Relaxed structures from a DFT study of an adatom of Co on free-standing monolayer h-BN

They can include metastable forms and reference structures, such as a clean host or a free molecule. Learned potentials proposed many of the starting structures, and made any amorphous part.

A slab (B81CoN81, charge +2, net moment 3 μB), relaxed in r2SCAN+rVV10:
163
Lattice="22.4948 0 0 -11.2474 19.4811 0 0 0 16" pbc="T T F"
B 9.999 0.001 7.123
B 12.496 0.001 7.12
B 14.992 0.002 7.146
N 9.998 1.443 7.125
N 12.497 1.443 7.122
N 14.995 1.444 7.146
B 8.751 2.166 7.135
B 11.248 2.165 7.119
B 13.744 2.166 7.129
N 8.749 3.608 7.129
N 11.248 3.608 7.116
N 13.746 3.608 7.123
N 16.244 3.608 7.145
B 7.501 4.33 7.134
B 9.999 4.329 7.118
B 12.496 4.329 7.115
B 14.994 4.33 7.127
B 17.492 4.332 7.146
N -2.501 5.773 7.132
N 0 5.773 7.133
N 2.501 5.773 7.137
N 5 5.773 7.134
N 7.499 5.772 7.123
N 9.998 5.772 7.114
N 12.497 5.772 7.112
N 14.996 5.772 7.117
N 17.495 5.773 7.126
B -3.751 6.495 7.119
B -1.251 6.496 7.12
B 1.251 6.496 7.123
B 3.751 6.495 7.126
B 6.25 6.494 7.122
B 8.749 6.493 7.116
B 11.248 6.493 7.112
B 13.746 6.493 7.112
B 16.245 6.494 7.115
N -3.749 7.937 7.103
N -1.25 7.937 7.1
N 1.25 7.937 7.102
N 3.75 7.937 7.108
N 6.249 7.936 7.112
N 8.748 7.936 7.116
N 11.248 7.935 7.116
N 13.747 7.936 7.112
N 16.246 7.936 7.107
B -4.999 8.658 7.102
B -2.5 8.659 7.095
B 0 8.659 7.093
B 2.5 8.658 7.098
B 4.999 8.658 7.106
B 7.499 8.656 7.115
B 9.998 8.655 7.121
B 12.497 8.655 7.119
B 14.997 8.656 7.111
N -4.999 10.1 7.099
N -2.499 10.101 7.086
N 0 10.101 7.082
N 2.499 10.101 7.088
N 4.999 10.1 7.102
N 7.498 10.1 7.12
N 9.998 10.099 7.134
N 12.497 10.099 7.133
N 14.997 10.1 7.117
B -6.248 10.82 7.112
B -3.749 10.822 7.092
B -1.25 10.823 7.081
B 1.25 10.823 7.082
B 3.749 10.822 7.094
B 6.248 10.82 7.114
B 8.748 10.817 7.135
B 11.248 10.816 7.146
B 13.748 10.817 7.133
N -6.248 12.264 7.123
N -3.749 12.265 7.096
N -1.25 12.266 7.08
N 1.25 12.266 7.08
N 3.749 12.265 7.096
N 6.248 12.264 7.123
B -7.495 12.98 7.146
B -4.997 12.985 7.113
B -2.499 12.987 7.09
B 0 12.987 7.081
B 2.499 12.987 7.089
B 4.998 12.985 7.113
B 7.496 12.98 7.146
N -4.998 14.43 7.126
N -2.499 14.43 7.099
N 0 14.43 7.088
N 2.499 14.43 7.097
N 4.998 14.43 7.124
B 6.243 15.149 7.148
B -3.747 15.152 7.118
B -1.249 15.152 7.096
B 1.249 15.152 7.095
B 3.747 15.152 7.115
N -3.747 16.595 7.134
N -1.249 16.595 7.107
N 1.249 16.595 7.105
N 3.747 16.595 7.129
B -2.497 17.317 7.124
B 0 17.317 7.108
B 2.497 17.317 7.12
N -2.498 18.76 7.133
N 0 18.76 7.115
N 2.498 18.76 7.128
B 0 0.036 7.224
B 5.011 0.005 7.203
B 7.503 0.002 7.153
B 17.484 0.005 7.194
N 2.502 1.445 7.234
N 5.002 1.445 7.2
N 7.5 1.444 7.154
N 17.493 1.445 7.19
N 19.993 1.445 7.228
N 0 1.456 7.203
B -1.257 2.179 7.199
B 1.258 2.179 7.203
B 3.76 2.172 7.204
B 6.255 2.168 7.17
B 16.24 2.168 7.16
B 18.735 2.172 7.196
N -1.252 3.611 7.174
N 1.252 3.611 7.177
N 3.752 3.609 7.176
N 6.251 3.609 7.155
N 18.743 3.609 7.168
B -2.504 4.335 7.158
B 0 4.335 7.159
B 2.504 4.335 7.164
B 5.003 4.332 7.154
N 8.748 12.263 7.154
N 11.248 12.262 7.174
N 13.747 12.263 7.153
B 9.996 12.974 7.179
B 12.499 12.974 7.18
N -7.496 14.427 7.164
N 7.496 14.427 7.161
N 9.997 14.427 7.213
N 12.498 14.427 7.214
B -8.739 15.138 7.189
B -6.243 15.149 7.152
B 8.739 15.137 7.186
B 11.247 15.12 7.243
N -8.736 16.588 7.197
N -6.244 16.595 7.172
N 6.245 16.595 7.166
N 8.737 16.588 7.192
B -9.966 17.298 7.219
B -7.481 17.316 7.199
B -4.991 17.317 7.161
B 4.991 17.317 7.154
B 7.482 17.316 7.192
B 9.967 17.298 7.216
N -7.495 18.76 7.233
N -4.996 18.76 7.174
N 4.996 18.76 7.166
N 7.495 18.76 7.225
B 2.526 0.015 7.262
B 19.969 0.015 7.256
N 11.248 16.595 7.284
N -9.998 18.759 7.296
N 9.998 18.759 7.293
Co 11.245 18.029 8.92

A slab (B81CoN81, charge +2, net moment 1 μB), relaxed in r2SCAN+rVV10:
163
Lattice="22.4948 0 0 -11.2474 19.4811 0 0 0 16" pbc="T T F"
B 7.503 0.002 7.138
B 9.999 0.001 7.124
B 12.496 0.001 7.123
B 14.992 0.002 7.136
N 7.5 1.444 7.138
N 9.999 1.443 7.124
N 12.497 1.443 7.123
N 14.995 1.444 7.136
B 6.255 2.168 7.147
B 8.751 2.166 7.128
B 11.248 2.165 7.121
B 13.745 2.166 7.127
B 16.24 2.168 7.145
N -1.252 3.611 7.15
N 6.251 3.608 7.138
N 8.749 3.608 7.126
N 11.248 3.608 7.121
N 13.746 3.608 7.125
N 16.245 3.608 7.136
N 18.744 3.609 7.149
B -2.504 4.335 7.142
B 0 4.335 7.14
B 2.504 4.335 7.143
B 5.003 4.332 7.138
B 7.501 4.33 7.128
B 9.999 4.329 7.121
B 12.496 4.329 7.121
B 14.994 4.33 7.127
B 17.492 4.332 7.136
N -2.501 5.773 7.13
N 0 5.773 7.128
N 2.501 5.773 7.13
N 5 5.773 7.128
N 7.499 5.772 7.123
N 9.998 5.772 7.12
N 12.497 5.772 7.12
N 14.996 5.772 7.122
N 17.495 5.773 7.127
B -3.751 6.495 7.124
B -1.25 6.496 7.124
B 1.251 6.496 7.125
B 3.751 6.495 7.125
B 6.25 6.494 7.123
B 8.749 6.493 7.121
B 11.248 6.493 7.12
B 13.746 6.493 7.12
B 16.245 6.494 7.122
N -3.749 7.937 7.119
N -1.25 7.937 7.118
N 1.25 7.937 7.118
N 3.75 7.937 7.119
N 6.249 7.936 7.12
N 8.748 7.936 7.122
N 11.248 7.935 7.123
N 13.747 7.936 7.122
N 16.246 7.936 7.12
B -4.999 8.658 7.118
B -2.5 8.659 7.117
B 0 8.659 7.116
B 2.5 8.659 7.117
B 4.999 8.658 7.119
B 7.499 8.656 7.122
B 9.998 8.655 7.125
B 12.497 8.655 7.125
B 14.997 8.656 7.121
N -4.998 10.1 7.119
N -2.499 10.101 7.115
N 0 10.101 7.114
N 2.5 10.101 7.115
N 4.999 10.1 7.118
N 7.498 10.099 7.125
N 9.998 10.099 7.134
N 12.497 10.099 7.134
N 14.997 10.099 7.126
B -6.248 10.82 7.123
B -3.749 10.822 7.116
B -1.249 10.823 7.114
B 1.25 10.823 7.114
B 3.749 10.822 7.116
B 6.248 10.82 7.123
B 8.747 10.817 7.134
B 11.248 10.816 7.143
B 13.748 10.817 7.134
N -6.248 12.264 7.128
N -3.749 12.265 7.118
N -1.249 12.266 7.114
N 1.25 12.266 7.114
N 3.749 12.265 7.117
N 6.248 12.264 7.127
N 8.748 12.263 7.146
N 13.748 12.263 7.146
B -7.495 12.98 7.14
B -4.997 12.985 7.123
B -2.499 12.987 7.116
B 0 12.987 7.114
B 2.499 12.987 7.115
B 4.997 12.985 7.122
B 7.496 12.98 7.139
N -7.496 14.427 7.148
N -4.998 14.43 7.127
N -2.499 14.43 7.118
N 0 14.43 7.115
N 2.499 14.43 7.117
N 4.998 14.43 7.125
N 7.496 14.427 7.146
B -6.243 15.149 7.139
B 6.243 15.149 7.137
B -3.746 15.151 7.124
B -1.249 15.152 7.117
B 1.249 15.152 7.117
B 3.747 15.151 7.123
N -6.244 16.595 7.15
N -3.747 16.595 7.13
N -1.249 16.595 7.12
N 1.249 16.595 7.119
N 3.747 16.595 7.128
N 6.245 16.595 7.147
B -4.991 17.317 7.143
B -2.497 17.317 7.126
B 0 17.317 7.119
B 2.497 17.317 7.124
B 4.991 17.317 7.141
N -2.498 18.76 7.128
N 0 18.76 7.121
N 2.498 18.76 7.127
N 4.996 18.76 7.148
B 0 0.035 7.189
B 2.526 0.015 7.223
B 5.011 0.005 7.171
B 17.484 0.005 7.168
B 19.969 0.015 7.221
N 2.502 1.445 7.197
N 5.002 1.444 7.168
N 17.493 1.444 7.165
N 19.993 1.445 7.195
N 0 1.456 7.168
B -1.257 2.179 7.168
B 1.257 2.179 7.169
B 3.759 2.172 7.171
B 18.736 2.172 7.169
N 1.252 3.611 7.15
N 3.752 3.609 7.151
N 11.248 12.262 7.162
B 9.996 12.975 7.165
B 12.499 12.975 7.166
N 9.997 14.427 7.191
N 12.498 14.427 7.192
B -8.739 15.138 7.166
B 8.739 15.138 7.164
B 11.248 15.121 7.219
N -8.736 16.588 7.167
N 8.737 16.588 7.164
B -9.967 17.299 7.188
B -7.482 17.315 7.168
B 7.482 17.316 7.166
B 9.967 17.299 7.187
N -7.495 18.76 7.197
N -4.996 18.76 7.151
N 7.495 18.76 7.194
N 11.248 16.595 7.254
N -9.998 18.759 7.256
N 9.998 18.759 7.255
Co 11.246 18.036 8.886

A slab (B81CoN81, charge +1, net moment 2 μB), relaxed in r2SCAN+rVV10:
163
Lattice="22.4948 0 0 -11.2474 19.4811 0 0 0 16" pbc="T T F"
N -2.501 5.773 7.149
N 0 5.773 7.142
N 2.501 5.773 7.147
B -3.752 6.496 7.148
B -1.251 6.497 7.139
B 1.251 6.497 7.138
B 3.753 6.496 7.146
N -3.75 7.937 7.138
N -1.25 7.937 7.129
N 1.25 7.937 7.129
N 3.75 7.937 7.138
B -5 8.657 7.141
B -2.5 8.659 7.13
B 0 8.659 7.125
B 2.5 8.659 7.13
B 5 8.657 7.141
N -4.999 10.1 7.136
N -2.499 10.101 7.125
N 0 10.101 7.122
N 2.5 10.101 7.126
N 4.999 10.1 7.138
B -6.247 10.818 7.142
B -3.748 10.821 7.128
B -1.249 10.823 7.121
B 1.25 10.823 7.122
B 3.749 10.821 7.13
B 6.248 10.818 7.145
N -6.248 12.264 7.142
N -3.749 12.265 7.126
N -1.25 12.266 7.121
N 1.25 12.266 7.122
N 3.749 12.265 7.129
N 6.248 12.263 7.145
B -4.996 12.984 7.134
B -2.498 12.987 7.124
B 0 12.987 7.122
B 2.498 12.986 7.126
B 4.996 12.984 7.137
N -4.998 14.43 7.137
N -2.499 14.431 7.127
N 0 14.431 7.127
N 2.499 14.43 7.131
N 4.998 14.43 7.141
B -3.745 15.151 7.135
B -1.248 15.152 7.13
B 1.249 15.152 7.132
B 3.745 15.151 7.139
N -3.747 16.596 7.145
N -1.249 16.596 7.138
N 1.249 16.596 7.141
B -2.495 17.318 7.145
B 0 17.318 7.144
B 0 0.037 7.194
B 2.528 0.016 7.235
B 5.013 0.006 7.19
B 7.506 0.003 7.165
B 10 0.002 7.157
B 12.495 0.002 7.16
B 14.99 0.003 7.171
B 17.483 0.006 7.193
B 19.968 0.016 7.235
N 2.503 1.445 7.212
N 5.002 1.445 7.19
N 7.501 1.444 7.171
N 9.999 1.444 7.164
N 12.497 1.444 7.167
N 14.995 1.444 7.176
N 17.493 1.445 7.195
N 19.993 1.445 7.213
N 0 1.457 7.178
B -1.258 2.181 7.183
B 1.258 2.181 7.183
B 3.761 2.173 7.191
B 6.257 2.169 7.177
B 8.752 2.167 7.167
B 11.248 2.166 7.166
B 13.743 2.167 7.171
B 16.239 2.169 7.182
B 18.734 2.173 7.194
N -1.251 3.611 7.167
N 1.252 3.611 7.166
N 3.752 3.609 7.173
N 6.251 3.609 7.171
N 8.75 3.608 7.168
N 11.248 3.608 7.168
N 13.746 3.608 7.171
N 16.244 3.609 7.176
N 18.744 3.609 7.176
B -2.505 4.337 7.164
B 0 4.337 7.155
B 2.506 4.337 7.162
B 5.005 4.333 7.166
B 7.503 4.331 7.167
B 9.999 4.33 7.167
B 12.496 4.33 7.168
B 14.993 4.331 7.17
B 17.49 4.333 7.169
N 5.001 5.773 7.156
N 7.5 5.772 7.163
N 9.998 5.772 7.166
N 12.497 5.772 7.167
N 14.996 5.772 7.165
N 17.495 5.773 7.159
B 6.252 6.494 7.156
B 8.75 6.492 7.163
B 11.248 6.492 7.166
B 13.746 6.492 7.164
B 16.244 6.494 7.158
N 6.249 7.936 7.151
N 8.749 7.935 7.161
N 11.248 7.935 7.166
N 13.747 7.935 7.161
N 16.246 7.936 7.151
B 7.499 8.655 7.155
B 9.998 8.653 7.164
B 12.497 8.653 7.164
B 14.996 8.655 7.154
N 7.498 10.099 7.153
N 9.998 10.098 7.167
N 12.497 10.098 7.166
N 14.997 10.099 7.151
B 8.747 10.815 7.162
B 11.248 10.813 7.171
B 13.748 10.815 7.16
N 8.748 12.262 7.167
N 11.248 12.262 7.183
N 13.748 12.262 7.166
B -7.494 12.978 7.155
B 7.495 12.978 7.157
B 9.996 12.972 7.183
B 12.499 12.972 7.183
N -7.496 14.426 7.161
N 7.496 14.426 7.161
N 9.997 14.426 7.204
N 12.498 14.426 7.204
B -8.738 15.136 7.178
B -6.241 15.148 7.151
B 6.242 15.148 7.153
B 8.738 15.136 7.176
B 11.248 15.119 7.228
N -8.736 16.588 7.176
N -6.244 16.595 7.164
N 3.747 16.595 7.151
N 6.244 16.595 7.165
N 8.736 16.588 7.173
B -9.966 17.298 7.192
B -7.48 17.315 7.181
B -4.989 17.318 7.159
B 2.495 17.318 7.15
B 4.989 17.318 7.164
B 7.48 17.315 7.18
B 9.966 17.298 7.191
N -7.494 18.761 7.211
N -4.996 18.761 7.171
N -2.498 18.76 7.155
N 0 18.76 7.154
N 2.498 18.76 7.161
N 4.996 18.761 7.176
N 7.495 18.76 7.211
N 11.248 16.595 7.256
N -9.997 18.759 7.261
N 9.998 18.759 7.26
Co 11.248 18.035 8.879

A slab (B81CoN81, charge +1, net moment 4 μB), relaxed in r2SCAN+rVV10:
163
Lattice="22.4948 0 0 -11.2474 19.4811 0 0 0 16" pbc="T T F"
B 0 0.033 7.031
N 0.001 1.449 7.016
B -1.257 2.178 7.042
B 1.258 2.178 7.046
N -1.251 3.608 7.04
N 1.252 3.608 7.043
B -2.505 4.335 7.049
B 0 4.335 7.037
N -2.5 5.772 7.046
N 0 5.771 7.037
N 2.501 5.772 7.048
B -3.752 6.496 7.05
B -1.251 6.496 7.04
B 1.251 6.496 7.041
N -3.75 7.936 7.047
N -1.25 7.936 7.039
N 1.25 7.936 7.039
N 3.75 7.936 7.048
B -5 8.657 7.05
B -2.5 8.659 7.041
B 0 8.659 7.037
B 2.5 8.659 7.042
N -4.999 10.101 7.046
N -2.5 10.101 7.039
N 0 10.101 7.036
N 2.5 10.101 7.039
N 5 10.101 7.047
B -6.248 10.819 7.05
B -3.749 10.822 7.041
B -1.25 10.823 7.036
B 1.25 10.823 7.036
B 3.749 10.822 7.041
N -6.249 12.265 7.045
N -3.75 12.266 7.038
N -1.25 12.266 7.036
N 1.25 12.266 7.035
N 3.75 12.266 7.037
N 6.25 12.265 7.045
B -7.496 12.979 7.049
B -4.997 12.985 7.038
B -2.499 12.987 7.036
B 0 12.987 7.036
B 2.499 12.987 7.036
B 4.997 12.985 7.038
B 7.496 12.979 7.049
N -7.499 14.429 7.039
N -5 14.431 7.035
N -2.5 14.431 7.038
N 0 14.431 7.038
N 2.5 14.431 7.037
N 5 14.431 7.034
N 7.499 14.429 7.04
B -8.741 15.137 7.041
B -6.243 15.149 7.034
B 6.243 15.149 7.033
B 8.74 15.138 7.043
B -3.746 15.152 7.039
B -1.249 15.152 7.041
B 1.249 15.152 7.04
B 3.747 15.152 7.037
N -8.743 16.592 7.013
N -6.248 16.596 7.04
N -3.749 16.596 7.046
N -1.249 16.596 7.046
N 1.25 16.596 7.046
N 3.749 16.596 7.044
N 6.248 16.596 7.037
N 8.743 16.591 7.013
B -9.969 17.3 7.027
B -7.482 17.318 7.042
B 0 17.318 7.05
B 2.496 17.318 7.049
B 4.991 17.318 7.047
B 7.483 17.316 7.04
B 9.969 17.3 7.03
B 2.525 0.015 7.106
B 5.012 0.006 7.075
B 7.505 0.003 7.064
B 10 0.002 7.061
B 12.496 0.002 7.06
B 14.991 0.003 7.061
B 17.484 0.005 7.071
B 19.971 0.014 7.1
N 2.501 1.443 7.084
N 5.001 1.444 7.081
N 7.5 1.444 7.072
N 9.999 1.444 7.068
N 12.497 1.444 7.066
N 14.996 1.444 7.068
N 17.495 1.444 7.076
N 19.995 1.442 7.078
B 3.761 2.173 7.077
B 6.256 2.169 7.075
B 8.752 2.167 7.071
B 11.248 2.166 7.069
B 13.744 2.167 7.069
B 16.239 2.168 7.071
B 18.735 2.172 7.071
N 3.751 3.608 7.065
N 6.251 3.608 7.072
N 8.749 3.608 7.073
N 11.248 3.608 7.072
N 13.746 3.608 7.071
N 16.245 3.608 7.069
N 18.744 3.608 7.06
B 2.505 4.335 7.053
B 5.005 4.333 7.066
B 7.502 4.331 7.071
B 9.999 4.33 7.073
B 12.496 4.33 7.072
B 14.993 4.331 7.069
B 17.491 4.332 7.062
N 5 5.772 7.06
N 7.5 5.772 7.069
N 9.998 5.772 7.072
N 12.497 5.772 7.072
N 14.996 5.772 7.066
N 17.495 5.772 7.057
B 3.752 6.496 7.052
B 6.252 6.494 7.063
B 8.75 6.493 7.07
B 11.248 6.492 7.072
B 13.746 6.492 7.068
B 16.244 6.494 7.06
N 6.25 7.936 7.059
N 8.749 7.936 7.068
N 11.248 7.935 7.072
N 13.747 7.936 7.067
N 16.246 7.936 7.057
B 5 8.657 7.051
B 7.499 8.655 7.062
B 9.998 8.654 7.07
B 12.497 8.654 7.069
B 14.996 8.655 7.06
N 7.499 10.1 7.058
N 9.998 10.099 7.07
N 12.497 10.099 7.069
N 14.996 10.1 7.057
B 6.248 10.819 7.05
B 8.748 10.816 7.063
B 11.248 10.814 7.073
B 13.747 10.816 7.062
N 8.749 12.264 7.061
N 11.248 12.263 7.078
N 13.746 12.264 7.06
B 9.996 12.973 7.073
B 12.498 12.973 7.072
N 9.998 14.429 7.08
N 12.497 14.429 7.079
B 11.247 15.122 7.103
N 11.247 16.602 7.129
B -4.991 17.318 7.05
B -2.496 17.318 7.05
N -10.004 18.756 7.132
N -7.497 18.761 7.081
N -4.997 18.761 7.062
N -2.498 18.761 7.059
N 0 18.76 7.057
N 2.499 18.76 7.056
N 4.998 18.761 7.059
N 7.499 18.76 7.077
N 10.006 18.755 7.121
Co 11.242 18.038 8.987

A slab (B81CoN81, net moment 3 μB), relaxed in r2SCAN+rVV10:
163
Lattice="22.4948 0 0 -11.2474 19.4811 0 0 0 16" pbc="T T F"
B 0 0.017 7.096
B 2.51 0.006 7.124
B 19.985 0.006 7.126
N 2.501 1.445 7.138
N 19.994 1.444 7.139
N 0 1.454 7.097
B -1.251 2.17 7.131
B 1.251 2.17 7.13
N 9.997 14.428 7.132
N 12.498 14.428 7.132
B -8.743 15.147 7.126
B 8.744 15.147 7.127
B 11.248 15.14 7.119
N -8.738 16.589 7.095
N 8.738 16.589 7.096
N 11.248 16.592 7.075
B -9.982 17.307 7.095
B -7.492 17.314 7.129
B 7.493 17.314 7.131
B 9.983 17.307 7.097
N -9.996 18.761 7.079
N -7.496 18.759 7.138
N 7.496 18.759 7.14
N 9.996 18.76 7.08
B 5.002 0.001 7.168
B 7.5 0 7.205
B 9.998 0 7.228
B 12.497 0 7.229
B 14.996 0 7.209
B 17.493 0.001 7.171
N 5 1.443 7.18
N 7.499 1.443 7.214
N 9.998 1.443 7.234
N 12.497 1.443 7.236
N 14.996 1.443 7.217
N 17.495 1.443 7.183
B 3.752 2.167 7.168
B 6.25 2.165 7.203
B 8.749 2.165 7.229
B 11.248 2.165 7.239
B 13.747 2.165 7.231
B 16.245 2.165 7.207
B 18.744 2.166 7.171
N -1.251 3.611 7.156
N 1.251 3.611 7.155
N 3.75 3.608 7.183
N 6.249 3.608 7.213
N 8.748 3.607 7.235
N 11.248 3.607 7.244
N 13.747 3.607 7.237
N 16.246 3.608 7.216
N 18.745 3.608 7.185
B -2.501 4.331 7.18
B 0 4.332 7.165
B 2.501 4.331 7.179
B 5 4.33 7.205
B 7.499 4.329 7.228
B 9.998 4.329 7.242
B 12.497 4.329 7.243
B 14.996 4.329 7.23
B 17.495 4.33 7.207
N -2.5 5.773 7.198
N 0 5.773 7.188
N 2.5 5.773 7.197
N 4.999 5.772 7.215
N 7.499 5.772 7.232
N 9.998 5.772 7.242
N 12.497 5.772 7.242
N 14.997 5.772 7.233
N 17.496 5.772 7.216
B -3.75 6.494 7.212
B -1.25 6.495 7.2
B 1.25 6.495 7.199
B 3.75 6.494 7.211
B 6.249 6.494 7.225
B 8.748 6.493 7.236
B 11.248 6.493 7.24
B 13.747 6.493 7.237
B 16.246 6.494 7.226
N -3.749 7.937 7.219
N -1.25 7.937 7.213
N 1.25 7.937 7.213
N 3.75 7.937 7.219
N 6.249 7.936 7.226
N 8.748 7.936 7.23
N 11.248 7.936 7.232
N 13.747 7.936 7.23
N 16.246 7.936 7.226
B -4.999 8.658 7.222
B -2.499 8.658 7.219
B 0 8.658 7.217
B 2.5 8.658 7.219
B 4.999 8.658 7.222
B 7.499 8.658 7.224
B 9.998 8.657 7.225
B 12.497 8.657 7.225
B 14.997 8.657 7.224
N -4.998 10.101 7.217
N -2.499 10.101 7.222
N 0 10.101 7.224
N 2.5 10.101 7.222
N 4.999 10.101 7.218
N 7.498 10.1 7.212
N 9.998 10.1 7.209
N 12.497 10.1 7.209
N 14.997 10.1 7.212
B -6.248 10.822 7.208
B -3.749 10.822 7.218
B -1.249 10.823 7.224
B 1.25 10.823 7.224
B 3.749 10.822 7.219
B 6.248 10.822 7.209
B 8.748 10.821 7.201
B 11.248 10.821 7.198
B 13.747 10.821 7.2
N -6.247 12.264 7.193
N -3.748 12.265 7.212
N -1.249 12.266 7.223
N 1.25 12.266 7.224
N 3.749 12.265 7.213
N 6.248 12.264 7.195
N 8.748 12.264 7.178
N 11.248 12.265 7.173
N 13.748 12.264 7.178
B -7.497 12.985 7.174
B -4.998 12.986 7.197
B -2.499 12.987 7.217
B 0 12.987 7.224
B 2.499 12.987 7.218
B 4.998 12.986 7.199
B 7.497 12.985 7.176
B 9.997 12.984 7.162
B 12.498 12.984 7.162
N -7.496 14.427 7.151
N -4.997 14.429 7.185
N -2.499 14.43 7.213
N 0 14.43 7.224
N 2.499 14.43 7.215
N 4.998 14.429 7.188
N 7.496 14.428 7.152
B -6.246 15.15 7.162
B -3.748 15.151 7.199
B -1.249 15.152 7.22
B 1.25 15.152 7.221
B 3.748 15.151 7.201
B 6.247 15.15 7.165
N -6.245 16.594 7.153
N -3.747 16.595 7.197
N -1.249 16.595 7.221
N 1.25 16.595 7.222
N 3.748 16.595 7.2
N 6.245 16.594 7.156
B -4.996 17.316 7.178
B -2.498 17.316 7.212
B 0 17.316 7.225
B 2.499 17.316 7.214
B 4.996 17.316 7.181
N -4.997 18.759 7.183
N -2.499 18.759 7.216
N 0 18.759 7.23
N 2.499 18.759 7.219
N 4.998 18.759 7.187
Co 11.249 18.032 8.925

A slab (B81CoN81, net moment 3 μB), relaxed in r2SCAN+rVV10:
163
Lattice="22.4948 0 0 -11.2474 19.4811 0 0 0 16" pbc="T T F"
B 0 0.026 7.092
B 2.51 0.014 7.111
B 5.002 0.009 7.135
B 7.5 0.009 7.149
B 17.493 0.009 7.136
B 19.985 0.014 7.111
N 0 1.463 7.084
N 2.501 1.453 7.117
N 5 1.452 7.14
N 17.495 1.452 7.14
N 19.995 1.453 7.117
B -1.251 2.179 7.108
B 1.252 2.179 7.108
B 3.752 2.175 7.133
B 6.25 2.174 7.149
B 16.245 2.174 7.15
B 18.744 2.175 7.133
N -1.25 3.619 7.12
N 1.251 3.619 7.12
N 3.75 3.617 7.138
N 18.745 3.617 7.138
B -2.5 4.34 7.133
B 0 4.34 7.124
B 2.501 4.34 7.133
B 5 4.339 7.148
B 17.495 4.339 7.148
N -2.5 5.782 7.14
N 0 5.782 7.134
N 2.5 5.782 7.14
B -3.749 6.503 7.148
B -1.25 6.503 7.14
B 1.25 6.503 7.14
B 3.75 6.503 7.148
N -1.249 7.946 7.145
N 1.25 7.946 7.145
B -2.499 8.667 7.149
B 0 8.667 7.147
B 2.5 8.667 7.15
N 0 10.11 7.149
N -6.247 12.273 7.148
N -3.748 12.274 7.149
N 6.248 12.273 7.149
N 8.748 12.273 7.148
N 11.248 12.273 7.149
N 13.748 12.273 7.147
B -7.496 12.994 7.142
B -4.998 12.995 7.146
B -2.499 12.996 7.15
B 4.998 12.995 7.147
B 7.497 12.994 7.143
B 9.997 12.993 7.143
B 12.498 12.993 7.142
N -7.496 14.436 7.128
N -4.997 14.438 7.14
N -2.498 14.439 7.149
N 2.499 14.439 7.15
N 4.998 14.438 7.142
N 7.496 14.436 7.129
N 9.997 14.437 7.126
N 12.498 14.437 7.125
B 11.248 15.149 7.117
B -8.743 15.156 7.115
B -6.246 15.159 7.131
B -3.748 15.16 7.145
B 3.748 15.16 7.146
B 6.247 15.159 7.132
B 8.744 15.156 7.116
N -8.738 16.598 7.09
N -6.245 16.603 7.125
N -3.747 16.603 7.144
N 3.748 16.603 7.146
N 6.246 16.603 7.127
N 8.739 16.598 7.091
N 11.248 16.601 7.079
B -9.982 17.316 7.095
B -7.492 17.323 7.112
B -4.996 17.325 7.137
B 4.996 17.325 7.139
B 7.493 17.323 7.113
B 9.983 17.316 7.096
N -9.996 18.769 7.076
N -7.496 18.768 7.119
N -4.997 18.768 7.14
N 4.998 18.768 7.141
N 7.497 18.768 7.12
N 9.996 18.769 7.076
B 9.998 0.009 7.157
B 12.497 0.009 7.157
B 14.996 0.009 7.15
N 7.499 1.452 7.153
N 9.998 1.452 7.16
N 12.497 1.452 7.16
N 14.996 1.452 7.154
B 8.749 2.173 7.159
B 11.248 2.173 7.162
B 13.747 2.173 7.159
N 6.25 3.617 7.153
N 8.749 3.616 7.161
N 11.248 3.616 7.164
N 13.747 3.616 7.162
N 16.246 3.617 7.153
B 7.499 4.338 7.159
B 9.998 4.338 7.165
B 12.497 4.338 7.165
B 14.996 4.338 7.159
N 5 5.781 7.152
N 7.499 5.781 7.161
N 9.998 5.781 7.166
N 12.497 5.781 7.166
N 14.997 5.781 7.161
N 17.496 5.781 7.151
B 6.249 6.502 7.158
B 8.749 6.502 7.164
B 11.248 6.502 7.167
B 13.747 6.502 7.164
B 16.246 6.502 7.157
N -3.749 7.946 7.151
N 3.75 7.946 7.151
N 6.249 7.945 7.159
N 8.748 7.945 7.164
N 11.248 7.945 7.166
N 13.747 7.945 7.164
N 16.247 7.945 7.158
B -4.999 8.667 7.155
B 4.999 8.667 7.155
B 7.499 8.666 7.161
B 9.998 8.666 7.165
B 12.497 8.666 7.165
B 14.997 8.666 7.16
N -4.998 10.109 7.154
N -2.499 10.11 7.151
N 2.5 10.11 7.151
N 4.999 10.109 7.155
N 7.498 10.109 7.158
N 9.998 10.109 7.161
N 12.498 10.109 7.161
N 14.997 10.109 7.157
B -6.248 10.83 7.154
B -3.749 10.831 7.152
B -1.249 10.831 7.15
B 1.25 10.831 7.151
B 3.749 10.831 7.153
B 6.248 10.83 7.155
B 8.748 10.83 7.157
B 11.248 10.83 7.158
B 13.748 10.83 7.156
N -1.249 12.274 7.151
N 1.25 12.274 7.151
N 3.749 12.274 7.151
B 0 12.996 7.152
B 2.499 12.996 7.151
N 0 14.439 7.152
B -1.249 15.16 7.151
B 1.25 15.16 7.152
N -1.249 16.603 7.152
N 1.25 16.603 7.153
B -2.498 17.325 7.15
B 0 17.325 7.154
B 2.499 17.325 7.151
N -2.498 18.768 7.153
N 0 18.768 7.157
N 2.499 18.768 7.153
Co 11.248 18.049 8.924
